Relaxed structures from a DFT study of interstitial C near the interface of SiO2 on the polar faces of 4H-SiC

They can include metastable forms and reference structures, such as a clean host or a free molecule. Learned potentials proposed many of the starting structures, and made any amorphous part.

A periodic cell (C91H8O63Si120), relaxed in r2SCAN:
282
Lattice="11.0972 0 0 -0.4268 11.089 0 -0.8096 0.6209 25.9901" pbc="T T T"
C 4.056 4.627 0.51
C 3.165 7.617 0.631
C 7.957 1.034 0.744
C 4.929 1.626 0.654
C 0.967 5.293 0.734
C 6.153 6.855 0.706
C 8.271 9.02 0.708
C 10.846 0.104 0.768
C 1.881 2.375 0.765
C 10.008 3.044 0.793
C 7.029 3.882 0.785
C 9.18 6.059 0.819
C 0.178 8.282 0.809
C 5.299 9.808 0.789
C 2.314 10.553 0.763
Si 3.623 2.891 1.234
Si 2.749 5.845 1.172
Si 5.733 5.123 1.295
Si 4.872 8.077 1.334
Si 1.892 8.811 1.343
Si 7.03 10.314 1.272
Si 1.454 0.654 1.38
Si 6.591 2.167 1.352
Si 0.6 3.571 1.387
Si 8.734 4.31 1.394
Si -0.23 6.578 1.439
Si 7.849 7.314 1.353
Si 9.978 9.493 1.378
Si 4.03 11.036 1.363
Si 9.63 1.357 1.499
C 2.746 5.836 3.135
C 6.591 2.145 3.244
C 3.615 2.892 3.17
C 5.725 5.104 3.203
C 7.872 7.311 3.242
C 4.874 8.065 3.224
C 1.901 8.798 3.237
C 7.03 10.305 3.2
C 4.031 11.029 3.247
C 1.464 0.662 3.265
C 9.598 1.382 3.338
C 0.614 3.602 3.271
C 8.731 4.35 3.272
C -0.226 6.564 3.296
C 9.995 9.514 3.266
Si 5.306 3.38 3.846
Si 2.335 4.118 3.827
Si 4.445 6.333 3.828
Si 6.588 8.564 3.841
Si 6.167 0.424 3.865
Si 3.181 1.171 3.858
Si 0.206 1.889 3.926
Si 8.295 2.626 3.897
Si 10.441 4.837 3.899
Si 7.434 5.587 3.86
Si 1.492 7.065 3.855
Si 9.578 7.797 3.892
Si 3.602 9.3 3.867
Si 0.615 10.02 3.881
Si 8.723 10.746 3.904
C 2.335 4.117 5.747
C 4.451 6.335 5.739
C 6.588 8.559 5.747
C 6.167 0.415 5.763
C 3.18 1.166 5.764
C 0.197 1.892 5.806
C 8.293 2.628 5.785
C 5.309 3.375 5.753
C 10.437 4.843 5.785
C 7.438 5.589 5.76
C 1.486 7.067 5.757
C 9.581 7.801 5.779
C 3.603 9.299 5.766
C 0.619 10.023 5.779
C 8.722 10.753 5.792
Si 1.479 0.662 6.406
Si 9.577 1.395 6.404
Si 6.582 2.136 6.39
Si 3.609 2.884 6.39
Si 0.631 3.621 6.399
Si 8.723 4.356 6.388
Si 5.727 5.102 6.371
Si 2.756 5.838 6.386
Si -0.224 6.572 6.384
Si 7.864 7.32 6.373
Si 4.879 8.062 6.373
Si 1.902 8.792 6.394
Si 10.01 9.527 6.402
Si 7.012 10.275 6.399
Si 4.033 11.022 6.394
C 1.479 0.663 8.296
C 9.576 1.398 8.287
C 6.58 2.131 8.283
C 3.61 2.878 8.291
C 0.631 3.621 8.289
C 8.725 4.356 8.273
C 5.725 5.102 8.267
C 2.751 5.839 8.286
C -0.224 6.576 8.268
C 7.864 7.326 8.26
C 4.879 8.064 8.27
C 1.901 8.791 8.288
C 10.012 9.532 8.289
C 7.01 10.28 8.292
C 4.033 11.02 8.295
Si 7.871 0.916 8.93
Si 1.909 2.392 8.931
Si 10.019 3.118 8.9
Si 7.003 3.856 8.873
Si 4.019 4.601 8.913
Si 1.047 5.345 8.924
Si 9.158 6.098 8.863
Si 6.154 6.834 8.883
Si 3.182 7.563 8.923
Si 0.194 8.294 8.917
Si 8.297 9.053 8.899
Si 5.305 9.784 8.927
Si 2.332 10.516 8.923
Si -0.661 11.262 8.915
Si 4.882 1.65 8.956
C 6.994 3.853 10.748
C 9.151 6.103 10.736
C 7.878 0.922 10.837
C 1.912 2.396 10.831
C 10.019 3.118 10.796
C 4.008 4.6 10.821
C 1.045 5.34 10.831
C 6.152 6.837 10.779
C 3.185 7.565 10.831
C 0.189 8.282 10.814
C 8.297 9.066 10.793
C 5.306 9.785 10.833
C 2.332 10.514 10.809
C -0.66 11.267 10.801
C 4.887 1.65 10.895
Si 8.712 4.366 11.268
Si 5.722 5.095 11.338
Si 7.872 7.339 11.338
Si 1.481 0.661 11.418
Si -0.254 6.548 11.443
Si 1.892 8.798 11.444
Si 10.021 9.54 11.413
Si 9.592 1.401 11.469
Si 6.616 2.152 11.495
Si 3.598 2.889 11.524
Si 0.623 3.614 11.464
Si 2.749 5.847 11.468
Si 4.885 8.07 11.471
Si 7.011 10.288 11.453
Si 4.019 10.995 11.504
C 8.675 4.393 13.095
C 5.728 5.1 13.229
C 1.497 0.655 13.259
C 7.871 7.344 13.255
C 1.871 8.794 13.318
C 10.019 9.534 13.278
C 7.015 10.293 13.335
C 9.618 1.405 13.396
C 6.656 2.167 13.438
C 0.606 3.596 13.362
C 2.762 5.86 13.374
C -0.285 6.497 13.359
C 4.9 8.066 13.41
C 4.021 10.978 13.422
C 3.603 2.915 13.496
Si 7.439 5.612 13.47
Si 4.5 6.328 13.938
Si 1.416 7.078 13.938
Si 9.602 7.8 13.871
Si 0.616 10.048 13.923
Si 8.737 10.754 13.943
Si 6.164 0.423 14.009
Si 3.162 1.131 14.008
Si 0.261 1.85 13.983
Si 8.445 2.763 14.008
Si 5.374 3.403 13.987
Si 10.303 4.709 13.965
Si 6.622 8.574 13.978
Si 2.253 4.183 14.059
Si 3.542 9.224 14.066
C 9.396 3.763 15.413
H 1.267 7.159 15.384
O 4.799 6.168 15.546
O 9.485 7.904 15.49
O 6.052 0.401 15.612
O 2.945 0.994 15.623
O 0.485 1.701 15.603
O 5.636 3.689 15.586
O 6.966 8.554 15.595
O 0.631 10.234 15.56
O 8.724 10.49 15.563
O 1.95 4.491 15.657
O 3.326 8.919 15.671
H 8.673 4.435 15.895
H 9.946 3.232 16.192
Si 8.463 8.998 16.159
Si 1.48 0.578 16.277
Si 5.2 4.933 16.54
Si 2.394 5.106 17.11
O 2.47 6.722 17.102
Si 3.088 8.229 17.148
Si 6.298 0.732 17.18
O 7.54 1.725 17.285
O 3.877 4.511 17.349
O 6.264 5.323 17.672
O 8.743 8.92 17.713
O 4.953 1.444 17.769
O 4.557 8.162 17.802
O 6.117 10.362 17.867
O 1.285 11.49 17.854
O 10.152 1.481 17.976
O 2.092 9.073 18.093
O 1.521 4.564 18.349
Si 8.778 2.049 18.352
O 8.718 3.725 18.492
O 8.966 6.439 18.674
Si 5.602 9.044 18.656
Si 8.403 7.934 18.952
Si 1.487 10.312 18.961
O 6.788 8.025 19.067
Si 4.596 2.205 19.158
O 3.031 2.594 19.275
Si 5.919 5.041 19.282
O 5.499 3.495 19.417
Si 8.734 5.009 19.445
Si 1.904 3.669 19.668
O 0.079 9.983 19.661
O 8.093 1.465 19.767
H 4.863 5.931 19.76
O 4.874 9.547 19.992
O 7.272 5.223 20.139
O 0.578 2.948 20.234
O 2.52 10.643 20.19
O 4.976 1.158 20.322
O 9.072 8.537 20.277
O 9.838 4.83 20.612
Si 4.071 10.754 20.684
Si 10.083 9.68 20.808
O 2.444 4.641 20.889
Si 8.649 1.157 21.23
Si -0.504 3.561 21.282
O 9.219 10.956 21.291
O 9.534 2.439 21.726
O 1.053 6.693 21.761
O -0.241 9.027 22.086
O 7.358 0.921 22.226
Si 1.642 5.233 22.174
O 4.527 10.648 22.239
O 0.401 4.207 22.5
Si 0.19 7.636 22.753
Si 5.632 11.516 23.067
O 9.964 6.792 23.21
O 2.521 5.499 23.517
O 5.22 1.556 23.841
O 8.82 4.461 24.115
O 1.135 7.912 24.053
O 4.116 3.695 24.238
O 9.766 2.033 24.332
O 5.076 5.984 24.321
O 3.932 8.176 24.278
O 6.676 8.238 24.29
O 2.387 10.112 24.345
O 8.709 10.367 24.346
O 6.157 10.65 24.323
O -0.003 11.233 24.342
O 2.618 1.582 24.379
Si 9.59 5.874 24.473
Si 3.672 5.17 24.606
Si 4.077 2.195 24.752
Si 5.317 7.508 24.824
Si 2.434 8.553 24.766
Si 7.313 9.666 24.839
Si 1.497 11.315 24.907
Si 9.628 11.622 24.887
Si 8.793 3.119 25.05
O 7.441 2.136 25.337
O -0.097 5.653 25.296
O 8.555 6.766 25.364
H 0.989 3.009 25.66
H 6.25 4.491 25.68
H -0.652 8.854 25.704
H 4.46 10.44 25.686

A periodic cell (C183H16O126Si240, charge +2), relaxed in HSE06:
565
Lattice="10.6704 11.089 0 -11.524 11.089 0 -0.8096 0.6209 25.9901" pbc="T T T"
C 4.057 4.639 0.525
C 3.629 15.725 0.514
C -7.931 7.625 0.643
C 3.164 7.629 0.64
C 0.967 5.305 0.732
C -4.944 6.866 0.716
C 6.152 6.865 0.717
C -2.825 9.031 0.724
C 8.271 9.032 0.715
C -3.564 12.137 0.749
C 7.535 12.138 0.742
C -6.597 12.731 0.667
C 4.505 12.725 0.656
C 0.541 16.391 0.739
C 1.886 2.384 0.776
C -1.084 3.054 0.8
C -1.917 6.068 0.821
C 0.178 8.293 0.819
C -5.798 9.82 0.805
C 5.304 9.819 0.792
C -8.782 10.561 0.777
C 2.314 10.565 0.772
C -0.678 11.206 0.785
C 10.422 11.204 0.779
C 1.457 13.473 0.776
C -1.512 14.144 0.809
C -4.494 14.982 0.796
C 6.603 14.982 0.789
C -2.342 17.158 0.821
C -0.246 19.379 0.82
Si 2.747 5.857 1.184
Si 3.198 13.989 1.244
Si 2.323 16.942 1.185
Si -6.224 8.088 1.348
Si 4.873 8.089 1.343
Si -4.067 10.328 1.29
Si 7.032 10.329 1.281
Si -7.902 13.993 1.254
Si -5.789 16.222 1.31
Si 5.307 16.22 1.303
Si 0.604 3.582 1.395
Si -2.363 4.32 1.401
Si -0.23 6.587 1.447
Si -3.247 7.321 1.365
Si 1.89 8.823 1.354
Si -1.118 9.502 1.395
Si -7.068 11.046 1.379
Si 4.032 11.046 1.369
Si -10.068 11.753 1.394
Si 1.03 11.755 1.395
Si -4.93 13.268 1.367
Si 6.168 13.267 1.359
Si 0.179 14.671 1.403
Si -2.789 15.412 1.409
Si -3.673 18.413 1.361
Si 1.466 19.908 1.359
Si -1.544 20.59 1.388
Si -1.895 12.457 1.517
Si 9.204 12.457 1.508
Si -0.655 17.675 1.451
C 2.749 5.845 3.133
C 2.321 16.932 3.136
C -3.224 7.32 3.244
C -6.222 8.073 3.23
C 4.877 8.073 3.226
C 1.903 8.808 3.239
C -4.065 10.315 3.207
C 7.034 10.313 3.199
C 4.034 11.038 3.246
C 6.166 13.242 3.243
C -7.905 13.989 3.176
C 3.192 13.989 3.17
C -5.796 16.202 3.209
C 5.299 16.202 3.202
C -3.649 18.409 3.244
C 1.478 19.894 3.245
C 0.618 3.611 3.271
C -2.363 4.357 3.271
C -0.224 6.573 3.298
C -1.1 9.524 3.273
C -7.064 11.039 3.256
C -10.057 11.758 3.271
C 1.039 11.76 3.272
C -1.924 12.48 3.35
C 9.175 12.478 3.341
C -4.931 13.242 3.252
C 0.19 14.7 3.279
C -2.79 15.447 3.28
C -0.65 17.661 3.304
C -1.525 20.611 3.269
Si 2.339 4.128 3.826
Si 4.447 6.342 3.828
Si -4.508 8.573 3.843
Si 6.592 8.573 3.839
Si 4.881 14.477 3.845
Si 1.912 15.215 3.831
Si 4.019 17.43 3.829
Si 0.209 1.897 3.925
Si -0.654 4.845 3.895
Si -3.662 5.595 3.858
Si 1.495 7.074 3.852
Si -1.518 7.805 3.893
Si -7.492 9.308 3.874
Si 3.605 9.31 3.865
Si 0.617 10.028 3.884
Si -2.373 10.754 3.911
Si 8.726 10.752 3.902
Si -5.355 11.52 3.872
Si 5.743 11.52 3.861
Si -8.341 12.269 3.864
Si 2.757 12.27 3.859
Si -0.218 12.987 3.932
Si -3.227 13.724 3.903
Si 7.87 13.723 3.893
Si -6.215 14.478 3.852
Si -1.08 15.934 3.905
Si -4.087 16.685 3.864
Si 1.069 18.161 3.861
Si -1.943 18.894 3.895
Si 0.191 21.116 3.886
C 2.344 4.125 5.736
C -3.656 5.595 5.748
C 4.455 6.342 5.733
C 1.493 7.074 5.745
C -4.508 8.567 5.741
C 6.593 8.565 5.74
C 4.885 14.471 5.744
C 1.913 15.214 5.745
C 4.025 17.432 5.733
C 0.202 1.897 5.798
C -0.654 4.849 5.772
C -1.514 7.808 5.772
C -7.491 9.305 5.768
C 3.607 9.306 5.758
C 0.621 10.03 5.775
C -2.373 10.76 5.792
C 8.726 10.754 5.782
C -5.354 11.509 5.766
C 5.743 11.507 5.752
C -8.34 12.261 5.765
C 2.758 12.263 5.759
C -0.227 12.988 5.806
C -3.227 13.723 5.786
C 7.87 13.72 5.772
C -6.211 14.469 5.753
C -1.082 15.939 5.786
C -4.081 16.685 5.758
C 1.065 18.162 5.758
C -1.938 18.896 5.779
C 0.196 21.119 5.78
Si 0.641 3.628 6.377
Si -2.37 4.36 6.369
Si 2.761 5.844 6.374
Si -0.216 6.578 6.365
Si -3.233 7.327 6.359
Si -6.213 8.066 6.371
Si 4.884 8.069 6.361
Si 1.908 8.798 6.381
Si -1.086 9.531 6.396
Si -4.082 10.278 6.398
Si 7.016 10.28 6.388
Si -7.06 11.027 6.393
Si 4.038 11.028 6.382
Si -10.042 11.757 6.403
Si 1.058 11.756 6.399
Si -1.943 12.49 6.398
Si 9.153 12.484 6.382
Si -4.938 13.229 6.386
Si 6.159 13.227 6.372
Si -7.912 13.979 6.384
Si 3.187 13.982 6.384
Si 0.21 14.716 6.394
Si -2.796 15.451 6.383
Si -5.793 16.197 6.363
Si 5.302 16.2 6.358
Si 2.336 16.932 6.385
Si -0.644 17.667 6.38
Si -3.655 18.416 6.365
Si 1.481 19.887 6.393
Si -1.509 20.621 6.397
C -2.364 4.356 8.248
C -0.211 6.581 8.24
C -3.234 7.332 8.234
C 5.301 16.201 8.241
C 0.648 3.626 8.256
C 2.758 5.842 8.271
C -6.21 8.064 8.266
C 4.886 8.067 8.255
C -9.189 8.796 8.286
C 1.909 8.796 8.27
C -1.083 9.535 8.278
C -4.081 10.28 8.289
C 7.017 10.284 8.279
C -7.06 11.022 8.293
C 4.038 11.023 8.278
C -10.041 11.759 8.295
C 1.058 11.757 8.286
C -1.942 12.49 8.279
C 9.154 12.479 8.256
C -4.938 13.221 8.276
C 6.156 13.217 8.255
C -7.908 13.969 8.285
C 3.19 13.975 8.281
C 0.211 14.715 8.281
C -2.792 15.449 8.268
C -5.792 16.195 8.257
C 2.334 16.93 8.284
C -0.641 17.668 8.264
C -3.652 18.42 8.251
C -1.504 20.625 8.284
Si -1.054 3.105 8.842
Si -1.933 6.114 8.816
Si 6.567 14.948 8.829
Si -2.357 17.192 8.846
Si 1.051 5.345 8.898
Si -4.931 6.83 8.883
Si -7.905 7.565 8.915
Si 3.188 7.566 8.898
Si 0.201 8.299 8.889
Si -2.797 9.043 8.894
Si -5.786 9.781 8.918
Si 5.312 9.789 8.904
Si -8.763 10.521 8.915
Si 2.338 10.52 8.901
Si -11.757 11.268 8.905
Si -0.656 11.263 8.897
Si -3.646 12.003 8.916
Si 7.451 12.013 8.905
Si -6.635 12.74 8.942
Si 4.459 12.742 8.93
Si -9.612 13.488 8.921
Si 1.49 13.485 8.915
Si -1.495 14.209 8.884
Si -4.515 14.947 8.855
Si -7.5 15.693 8.893
Si 3.611 15.696 8.913
Si 0.632 16.436 8.915
Si -5.362 17.927 8.863
Si -0.225 19.386 8.907
Si -3.22 20.148 8.882
C -1.037 3.09 10.703
C -1.932 6.117 10.663
C -4.523 14.942 10.731
C 6.56 14.937 10.679
C -2.363 17.197 10.719
C 1.049 5.338 10.808
C -4.929 6.828 10.779
C -7.9 7.565 10.821
C 3.194 7.563 10.805
C 0.2 8.289 10.779
C -2.794 9.039 10.787
C -5.784 9.78 10.822
C 5.316 9.788 10.808
C -8.765 10.521 10.806
C 2.34 10.515 10.787
C -11.758 11.273 10.8
C -0.653 11.267 10.783
C -3.638 12.005 10.825
C 7.457 12.019 10.816
C -9.609 13.495 10.832
C 1.492 13.487 10.813
C -1.495 14.207 10.78
C -7.509 15.691 10.799
C 3.616 15.695 10.82
C 0.633 16.428 10.824
C -5.361 17.928 10.761
C -0.23 19.374 10.806
C -3.218 20.162 10.777
C -6.63 12.739 10.881
C 4.46 12.738 10.86
Si -2.36 4.352 11.082
Si -2.802 15.457 11.229
Si -5.796 16.185 11.303
Si -3.641 18.435 11.306
Si -1.504 1.427 11.445
Si 0.606 3.618 11.448
Si -5.321 5.092 11.382
Si 2.749 5.845 11.43
Si -0.259 6.558 11.383
Si -3.212 7.293 11.374
Si 4.892 8.074 11.433
Si -9.191 8.795 11.421
Si 1.899 8.796 11.402
Si -1.076 9.534 11.378
Si -4.07 10.268 11.423
Si 7.019 10.298 11.421
Si -10.046 11.761 11.405
Si 1.061 11.752 11.387
Si -1.922 12.488 11.441
Si 6.183 13.258 11.441
Si 0.206 14.701 11.445
Si -0.668 17.638 11.421
Si -1.497 20.634 11.393
Si -6.192 8.055 11.457
Si -7.07 10.99 11.475
Si 4.028 10.999 11.464
Si -4.9 13.238 11.463
Si -7.918 13.983 11.494
Si 3.182 13.986 11.49
Si 2.348 16.93 11.451
C -2.35 4.331 12.805
C -2.842 15.485 13.058
C -1.068 9.538 13.248
C 1.079 11.74 13.239
C -5.788 16.192 13.204
C -3.643 18.439 13.229
C -5.272 5.079 13.262
C 2.763 5.857 13.339
C -0.285 6.522 13.283
C -3.192 7.26 13.268
C -9.211 8.792 13.299
C 1.883 8.785 13.278
C -4.066 10.264 13.308
C 7.021 10.302 13.31
C -10.039 11.763 13.264
C -0.701 17.586 13.342
C -1.501 20.635 13.267
C -1.506 1.449 13.423
C 0.572 3.62 13.403
C -6.175 8.049 13.4
C 4.907 8.071 13.374
C -7.07 10.972 13.4
C 4.033 10.977 13.386
C -1.899 12.493 13.377
C -4.859 13.252 13.417
C 6.202 13.272 13.374
C 0.185 14.679 13.357
Si -4.075 16.708 13.413
C 2.369 16.942 13.356
C -7.916 14.013 13.47
C 3.171 14.002 13.455
Si -0.9 4.787 13.835
Si -3.452 5.429 13.78
Si -1.499 7.8 13.828
Si -1.913 18.893 13.843
Si -2.735 2.879 13.866
Si -6.531 6.292 13.919
Si 4.496 6.336 13.877
Si 1.407 7.071 13.881
Si -4.43 8.51 13.941
Si 6.628 8.582 13.933
Si -10.468 10.043 13.887
Si 0.628 10.031 13.867
Si -2.35 10.743 13.903
Si 8.733 10.777 13.916
Si -5.341 11.488 13.937
Si 2.752 12.225 13.947
Si -6.143 14.496 13.945
Si -1.215 15.803 13.922
Si 1.016 18.156 13.904
Si 0.23 1.87 13.988
Si 2.249 4.19 14.028
Si -7.532 9.204 14.037
Si 3.547 9.225 14.019
Si 5.744 11.535 13.955
Si -8.353 12.23 13.954
Si -0.16 12.927 13.962
Si -3.073 13.855 13.95
Si 4.932 14.505 13.956
Si 1.844 15.271 14.025
C -2.371 4.402 15.123
H 1.265 7.132 15.333
H 0.856 18.242 15.349
C -2.151 14.873 15.369
O -6.3 6.16 15.549
O 4.778 6.192 15.502
O -1.556 7.926 15.458
O -10.42 10.214 15.534
O 0.691 10.187 15.512
O -2.364 10.49 15.536
O 8.729 10.504 15.545
O -2.041 18.997 15.468
O -4.112 8.547 15.572
O 6.964 8.564 15.558
O 3.341 8.923 15.64
O -5.428 11.474 15.562
O 5.642 11.532 15.571
O -8.561 12.118 15.585
O 2.565 12.077 15.576
O 0.055 12.717 15.604
O 5.09 14.718 15.587
O -5.881 14.798 15.563
O 1.555 15.571 15.638
O 0.436 1.659 15.65
O 2.013 4.469 15.652
O -7.75 8.936 15.665
H -2.879 15.567 15.808
Si -2.614 8.977 16.101
Si -3.067 20.092 16.105
H -2.388 4.442 16.208
Si -9.987 11.637 16.213
Si 1.131 11.61 16.191
H -1.609 14.387 16.175
Si 4.759 16.001 16.517
Si -6.337 16.059 16.465
H -0.691 1.736 17.1
Si 2.423 5.118 17.077
O 2.476 6.727 17.08
Si -8.034 8.229 17.114
Si 3.085 8.237 17.1
Si -5.379 11.71 17.119
Si 5.782 11.842 17.135
Si 1.964 16.216 17.077
O 1.987 17.834 17.082
O 7.032 12.838 17.328
O -4.224 12.825 17.429
O -7.604 15.625 17.359
O 3.444 15.662 17.391
O -5.284 16.465 17.639
O -4.827 5.269 17.654
O -2.378 8.911 17.67
O -6.743 12.421 17.693
O 4.456 12.565 17.73
O -2.804 20.045 17.672
O -6.595 8.13 17.836
O 4.539 8.16 17.796
O -9.843 11.521 17.819
O 1.243 11.465 17.8
O -5.075 10.329 17.875
O 6.037 10.403 17.852
O -1.071 1.5 17.956
C -1.279 12.706 17.974
O -9.014 9.107 18.063
O 2.091 9.073 18.063
O -1.602 11.64 18.1
O 1.572 4.571 18.335
O 1.071 15.676 18.312
Si 8.192 13.216 18.384
O -2.352 3.749 18.472
Si 5.551 9.08 18.642
O -3.07 14.952 18.583
O -2.134 6.449 18.667
Si -5.537 8.986 18.676
Si -3.987 13.657 18.763
O -2.607 17.619 18.769
Si -2.705 7.943 18.912
Si -9.599 10.338 18.932
Si 1.493 10.302 18.935
Si -3.155 19.145 18.951
O -4.317 8.012 19.055
Si -6.922 13.198 19.086
Si 4.118 13.31 19.133
O -5.599 14.333 19.12
O -4.764 19.177 19.064
Si -5.634 16.101 19.192
Si -5.19 5.026 19.255
O 2.554 13.696 19.27
Si -2.362 5.04 19.448
O -8.305 13.895 19.381
O 5.047 14.574 19.413
Si 1.458 14.81 19.639
Si -2.887 16.257 19.569
Si 1.961 3.789 19.705
O 0.083 10.008 19.66
O -0.318 21.14 19.685
H -6.217 5.937 19.752
O 7.761 12.546 19.791
H -6.899 16.523 19.763
O -3.589 12.686 19.937
O -6.216 9.51 20.034
O 4.834 9.549 19.989
O -3.827 5.183 20.117
O -8.53 10.722 20.119
O 0.661 2.997 20.233
O -2.035 8.559 20.23
O 2.51 10.661 20.159
O -6.451 12.218 20.246
O 0.087 14.115 20.17
O -4.403 16.4 20.181
O 4.531 12.251 20.267
O -2.476 19.755 20.256
O -1.225 4.833 20.568
Si -7.001 10.744 20.684
Si 4.057 10.774 20.676
O -1.797 15.916 20.673
Si -1.03 9.683 20.787
Si -1.407 20.815 20.839
O 2.462 4.779 20.899
O 2.001 15.752 20.865
O -1.933 10.982 21.178
Si -0.45 3.602 21.281
O 9.283 11.011 21.34
Si -2.894 12.263 21.349
Si 8.268 12.276 21.295
Si -0.936 14.677 21.3
O -1.508 2.481 21.711
O -1.965 13.526 21.737
O 1.033 6.764 21.782
O 0.619 17.784 21.761
O -0.306 9.059 22.091
O -0.659 20.098 22.077
Si 1.65 5.328 22.208
O -6.577 10.719 22.236
O 4.544 10.696 22.215
O 6.945 12.057 22.221
Si 1.235 16.34 22.175
O -4.164 12.026 22.321
O 0.44 4.258 22.483
O -0.011 15.307 22.478
Si 0.157 7.684 22.788
Si -0.228 18.72 22.777
Si -5.489 11.535 23.141
Si 5.64 11.548 23.073
O -1.143 6.808 23.229
O -1.551 17.876 23.225
O 2.529 5.568 23.538
O 2.11 16.588 23.506
O 4.795 12.668 23.84
O -6.313 12.687 23.868
O -2.26 4.463 24.123
O 1.112 7.971 24.065
O -2.69 15.549 24.127
O 0.726 19.002 24.053
O -7.465 14.8 24.227
O 3.687 14.793 24.239
O -1.346 2.03 24.33
O -6.025 6 24.326
O -7.162 8.193 24.288
O 3.921 8.178 24.288
O -4.422 8.253 24.302
O 6.173 10.664 24.299
O -1.767 13.126 24.34
O -6.448 17.082 24.334
O -4.859 19.343 24.303
O -8.723 10.117 24.351
O 2.39 10.132 24.354
O -2.411 10.399 24.353
O -4.971 10.641 24.357
O -11.102 11.247 24.354
O -0.008 11.249 24.356
O -8.907 12.668 24.388
O 2.194 12.68 24.381
O -2.812 21.463 24.359
Si -1.514 5.883 24.497
Si -1.935 16.967 24.501
Si -7.855 16.282 24.635
Si 3.252 16.267 24.619
Si -5.781 7.519 24.84
Si 5.31 7.519 24.842
Si -8.656 8.564 24.786
Si 2.431 8.577 24.784
Si -7.472 13.313 24.782
Si 3.649 13.298 24.762
Si -3.789 9.673 24.868
Si 7.312 9.678 24.852
Si -9.605 11.319 24.927
Si 1.495 11.33 24.922
Si -1.47 11.634 24.918
Si 9.628 11.63 24.908
Si -2.3 3.124 25.067
Si -2.725 14.214 25.079
O -0.102 5.68 25.309
O -0.528 16.759 25.317
O -2.555 6.763 25.378
O -4.073 13.23 25.364
O 7.021 13.234 25.357
O -2.977 17.85 25.378
H 0.998 3.013 25.672
H -0.652 8.871 25.715
H -6.642 10.448 25.704
H 4.464 10.45 25.689
H 0.563 14.103 25.672
H -5.271 15.592 25.692
H 5.825 15.591 25.685
H -1.074 19.954 25.716
